Relaxed structures from a DFT study of SiI adsorbed on Si-terminated TiSi(210) (axes b < c < a)

They can include metastable forms and reference structures, such as a clean host or a free molecule. Learned potentials proposed many of the starting structures, and made any amorphous part.

A slab (ISi33Ti32), relaxed in rev-vdW-DF2 with the first 36 atoms held:
66
Lattice="10.9641 0 0 -4.5495 8.8918 0 0 0 25" pbc="T T F"
Si -0.157 1.901 6
Si 4.657 3.206 6
Si -2.432 6.347 6
Si 2.382 7.652 6
Ti 2.087 3.151 6.142
Ti 6.984 4.295 6.142
Ti -0.188 7.597 6.142
Ti 4.709 8.741 6.142
Ti 1.447 0.019 6.636
Ti 6.344 1.162 6.636
Ti -0.828 4.465 6.636
Ti 4.069 5.608 6.636
Si 3.774 1.107 6.778
Si 8.588 2.413 6.778
Si 1.499 5.553 6.778
Si 6.313 6.859 6.778
Si 8.401 0.67 8.426
Si 2.251 1.975 8.426
Si 6.126 5.116 8.426
Si -0.024 6.421 8.426
Ti -0.319 1.92 8.568
Ti 4.578 3.064 8.568
Ti -2.594 6.366 8.568
Ti 2.303 7.51 8.568
Ti 7.73 3.234 9.062
Ti 1.663 4.377 9.062
Ti 5.455 7.68 9.062
Ti -0.612 8.823 9.062
Si 6.182 1.181 9.204
Si -0.907 4.322 9.204
Si 3.907 5.627 9.204
Si -3.182 8.768 9.204
Si -0.155 0.744 10.852
Si 3.72 3.885 10.852
Si -2.43 5.19 10.852
Si 1.445 8.331 10.852
Ti 8.233 0.685 11.032
Ti 2.16 1.836 11.046
Ti 5.96 5.133 11.031
Ti -0.083 6.258 11.015
Ti 5.32 2.012 11.494
Ti -0.739 3.142 11.504
Ti 3.052 6.442 11.512
Ti -3.023 7.601 11.505
Si 7.624 3.127 11.619
Si 5.353 7.573 11.627
Si -0.753 8.822 11.619
Si 1.519 4.362 11.701
Ti -2.507 5.028 13.346
Si -1.027 7.095 13.301
Ti 1.324 8.303 13.346
Ti -0.188 0.604 13.354
Ti 3.612 3.882 13.366
Si 6.179 3.892 13.519
Si 3.923 8.337 13.523
Si 1.311 2.719 13.561
Ti 2.923 0.774 13.832
Ti 7.852 1.877 13.764
Ti 5.595 6.32 13.766
Ti 0.626 5.314 13.973
Si 5.242 1.814 14.17
Si -0.945 3.113 14.159
Si 3.011 6.239 14.174
Si -3.208 7.582 14.202
Si -0.143 8.098 15.381
I -0.205 5.684 16.671

A slab (ISi33Ti32), relaxed in rev-vdW-DF2 with the first 36 atoms held:
66
Lattice="10.9641 0 0 -4.5495 8.8918 0 0 0 25" pbc="T T F"
Si -0.157 1.901 6
Si 4.657 3.206 6
Si -2.432 6.347 6
Si 2.382 7.652 6
Ti 2.087 3.151 6.142
Ti 6.984 4.295 6.142
Ti -0.188 7.597 6.142
Ti 4.709 8.741 6.142
Ti 1.447 0.019 6.636
Ti 6.344 1.162 6.636
Ti -0.828 4.465 6.636
Ti 4.069 5.608 6.636
Si 3.774 1.107 6.778
Si 8.588 2.413 6.778
Si 1.499 5.553 6.778
Si 6.313 6.859 6.778
Si 8.401 0.67 8.426
Si 2.251 1.975 8.426
Si 6.126 5.116 8.426
Si -0.024 6.421 8.426
Ti -0.319 1.92 8.568
Ti 4.578 3.064 8.568
Ti -2.594 6.366 8.568
Ti 2.303 7.51 8.568
Ti 7.73 3.234 9.062
Ti 1.663 4.377 9.062
Ti 5.455 7.68 9.062
Ti -0.612 8.823 9.062
Si 6.182 1.181 9.204
Si -0.907 4.322 9.204
Si 3.907 5.627 9.204
Si -3.182 8.768 9.204
Si -0.155 0.744 10.852
Si 3.72 3.885 10.852
Si -2.43 5.19 10.852
Si 1.445 8.331 10.852
Ti 8.232 0.686 11.039
Ti 2.17 1.831 11.023
Ti 5.958 5.149 11.047
Ti -0.104 6.276 11.032
Ti 5.32 1.994 11.479
Ti -0.734 3.136 11.503
Ti 3.048 6.46 11.512
Ti -3.02 7.597 11.498
Si 1.518 4.362 11.615
Si -0.76 8.799 11.619
Si 7.645 3.11 11.654
Si 5.355 7.582 11.678
Ti -2.456 5.073 13.335
Ti 1.31 8.392 13.349
Ti -0.212 0.664 13.359
Ti 3.572 3.949 13.357
Si 6.128 3.933 13.398
Si 1.315 2.739 13.498
Si -0.964 7.189 13.524
Si 3.899 8.411 13.546
Ti 2.921 0.833 13.759
Ti 0.671 5.286 13.77
Ti 5.587 6.345 13.892
Ti 7.852 1.98 13.956
Si 5.17 1.863 14.119
Si -0.885 3.197 14.185
Si 2.942 6.327 14.197
Si -3.21 7.678 14.155
Si 7.19 4.867 15.437
I 7.338 2.34 16.711

A slab (ISi33Ti32), relaxed in rev-vdW-DF2 with the first 36 atoms held:
66
Lattice="10.9641 0 0 -4.5495 8.8918 0 0 0 25" pbc="T T F"
Si -0.157 1.901 6
Si 4.657 3.206 6
Si -2.432 6.347 6
Si 2.382 7.652 6
Ti 2.087 3.151 6.142
Ti 6.984 4.295 6.142
Ti -0.188 7.597 6.142
Ti 4.709 8.741 6.142
Ti 1.447 0.019 6.636
Ti 6.344 1.162 6.636
Ti -0.828 4.465 6.636
Ti 4.069 5.608 6.636
Si 3.774 1.107 6.778
Si 8.588 2.413 6.778
Si 1.499 5.553 6.778
Si 6.313 6.859 6.778
Si 8.401 0.67 8.426
Si 2.251 1.975 8.426
Si 6.126 5.116 8.426
Si -0.024 6.421 8.426
Ti -0.319 1.92 8.568
Ti 4.578 3.064 8.568
Ti -2.594 6.366 8.568
Ti 2.303 7.51 8.568
Ti 7.73 3.234 9.062
Ti 1.663 4.377 9.062
Ti 5.455 7.68 9.062
Ti -0.612 8.823 9.062
Si 6.182 1.181 9.204
Si -0.907 4.322 9.204
Si 3.907 5.627 9.204
Si -3.182 8.768 9.204
Si -0.155 0.744 10.852
Si 3.72 3.885 10.852
Si -2.43 5.19 10.852
Si 1.445 8.331 10.852
Ti 8.234 0.691 11.034
Ti 2.181 1.819 11.038
Ti 5.956 5.137 11.035
Ti -0.103 6.267 11.04
Ti 5.315 1.996 11.525
Ti -0.75 3.142 11.5
Ti 3.039 6.456 11.497
Ti -3.015 7.59 11.501
Si 7.621 3.129 11.621
Si 1.522 4.343 11.62
Si 5.353 7.578 11.627
Si -0.756 8.798 11.666
Ti -2.476 5.058 13.348
Ti 1.337 8.296 13.341
Ti -0.204 0.621 13.352
Ti 3.576 3.912 13.359
Si 1.312 2.709 13.476
Si 6.193 3.895 13.497
Si -0.966 7.149 13.518
Si 3.916 8.354 13.52
Ti 7.933 1.905 13.761
Ti 0.675 5.269 13.769
Ti 5.591 6.324 13.766
Ti 2.952 0.811 13.913
Si -0.895 3.179 14.194
Si 2.964 6.282 14.175
Si -3.221 7.577 14.154
Si 5.387 1.739 14.251
Si 3.952 2.97 15.715
I 2.622 0.919 16.692

A slab (ISi33Ti32), relaxed in rev-vdW-DF2 with the first 36 atoms held:
66
Lattice="10.9641 0 0 -4.5495 8.8918 0 0 0 25" pbc="T T F"
Si -0.157 1.901 6
Si 4.657 3.206 6
Si -2.432 6.347 6
Si 2.382 7.652 6
Ti 2.087 3.151 6.142
Ti 6.984 4.295 6.142
Ti -0.188 7.597 6.142
Ti 4.709 8.741 6.142
Ti 1.447 0.019 6.636
Ti 6.344 1.162 6.636
Ti -0.828 4.465 6.636
Ti 4.069 5.608 6.636
Si 3.774 1.107 6.778
Si 8.588 2.413 6.778
Si 1.499 5.553 6.778
Si 6.313 6.859 6.778
Si 8.401 0.67 8.426
Si 2.251 1.975 8.426
Si 6.126 5.116 8.426
Si -0.024 6.421 8.426
Ti -0.319 1.92 8.568
Ti 4.578 3.064 8.568
Ti -2.594 6.366 8.568
Ti 2.303 7.51 8.568
Ti 7.73 3.234 9.062
Ti 1.663 4.377 9.062
Ti 5.455 7.68 9.062
Ti -0.612 8.823 9.062
Si 6.182 1.181 9.204
Si -0.907 4.322 9.204
Si 3.907 5.627 9.204
Si -3.182 8.768 9.204
Si -0.155 0.744 10.852
Si 3.72 3.885 10.852
Si -2.43 5.19 10.852
Si 1.445 8.331 10.852
Ti 2.169 1.824 11.042
Ti 5.952 5.144 11.037
Ti -0.097 6.265 11.028
Ti 8.221 0.686 11.051
Ti 5.326 1.996 11.519
Ti -0.749 3.147 11.51
Ti 3.049 6.445 11.481
Ti -3.027 7.594 11.505
Si 7.621 3.137 11.621
Si 1.52 4.35 11.625
Si 5.341 7.586 11.622
Si -0.755 8.798 11.62
Ti 3.587 3.934 13.341
Ti -0.204 0.627 13.356
Ti -2.494 5.084 13.354
Si -1.003 7.164 13.449
Ti 1.289 8.352 13.43
Si 1.304 2.739 13.521
Si 6.184 3.944 13.495
Si 3.92 8.36 13.55
Ti 2.895 0.81 13.761
Ti 7.892 1.913 13.772
Ti 0.668 5.289 13.774
Ti 5.593 6.351 13.76
Si 3.002 6.26 14.129
Si 5.142 1.902 14.186
Si -0.925 3.213 14.193
Si -3.213 7.621 14.193
Si 6.766 0.952 15.719
I 0.898 7.867 16.578

A slab (ISi33Ti32), relaxed in rev-vdW-DF2 with the first 36 atoms held:
66
Lattice="10.9641 0 0 -4.5495 8.8918 0 0 0 25" pbc="T T F"
Si -0.157 1.901 6
Si 4.657 3.206 6
Si -2.432 6.347 6
Si 2.382 7.652 6
Ti 2.087 3.151 6.142
Ti 6.984 4.295 6.142
Ti -0.188 7.597 6.142
Ti 4.709 8.741 6.142
Ti 1.447 0.019 6.636
Ti 6.344 1.162 6.636
Ti -0.828 4.465 6.636
Ti 4.069 5.608 6.636
Si 3.774 1.107 6.778
Si 8.588 2.413 6.778
Si 1.499 5.553 6.778
Si 6.313 6.859 6.778
Si 8.401 0.67 8.426
Si 2.251 1.975 8.426
Si 6.126 5.116 8.426
Si -0.024 6.421 8.426
Ti -0.319 1.92 8.568
Ti 4.578 3.064 8.568
Ti -2.594 6.366 8.568
Ti 2.303 7.51 8.568
Ti 7.73 3.234 9.062
Ti 1.663 4.377 9.062
Ti 5.455 7.68 9.062
Ti -0.612 8.823 9.062
Si 6.182 1.181 9.204
Si -0.907 4.322 9.204
Si 3.907 5.627 9.204
Si -3.182 8.768 9.204
Si -0.155 0.744 10.852
Si 3.72 3.885 10.852
Si -2.43 5.19 10.852
Si 1.445 8.331 10.852
Ti 8.229 0.7 11.033
Ti 2.173 1.825 11.039
Ti 5.955 5.149 11.044
Ti -0.099 6.267 11.037
Ti 5.313 1.99 11.501
Ti -0.745 3.132 11.498
Ti 3.044 6.447 11.505
Ti -3.032 7.581 11.523
Si 7.614 3.144 11.62
Si 1.52 4.347 11.629
Si 5.336 7.589 11.631
Si -0.761 8.788 11.627
Ti -0.241 0.663 13.341
Ti 3.593 3.916 13.356
Ti -2.491 5.084 13.37
Ti 1.317 8.373 13.353
Si 1.313 2.728 13.525
Si 6.179 3.916 13.502
Si -0.95 7.176 13.513
Si 3.89 8.371 13.51
Ti 2.973 0.856 13.775
Ti 7.876 1.913 13.762
Ti 0.671 5.275 13.781
Ti 5.602 6.361 13.81
Si 5.26 1.853 14.194
Si -0.931 3.186 14.168
Si 2.959 6.287 14.185
Si -3.175 7.743 14.201
Si 7.02 5.95 15.702
I -2.164 5.54 17.368
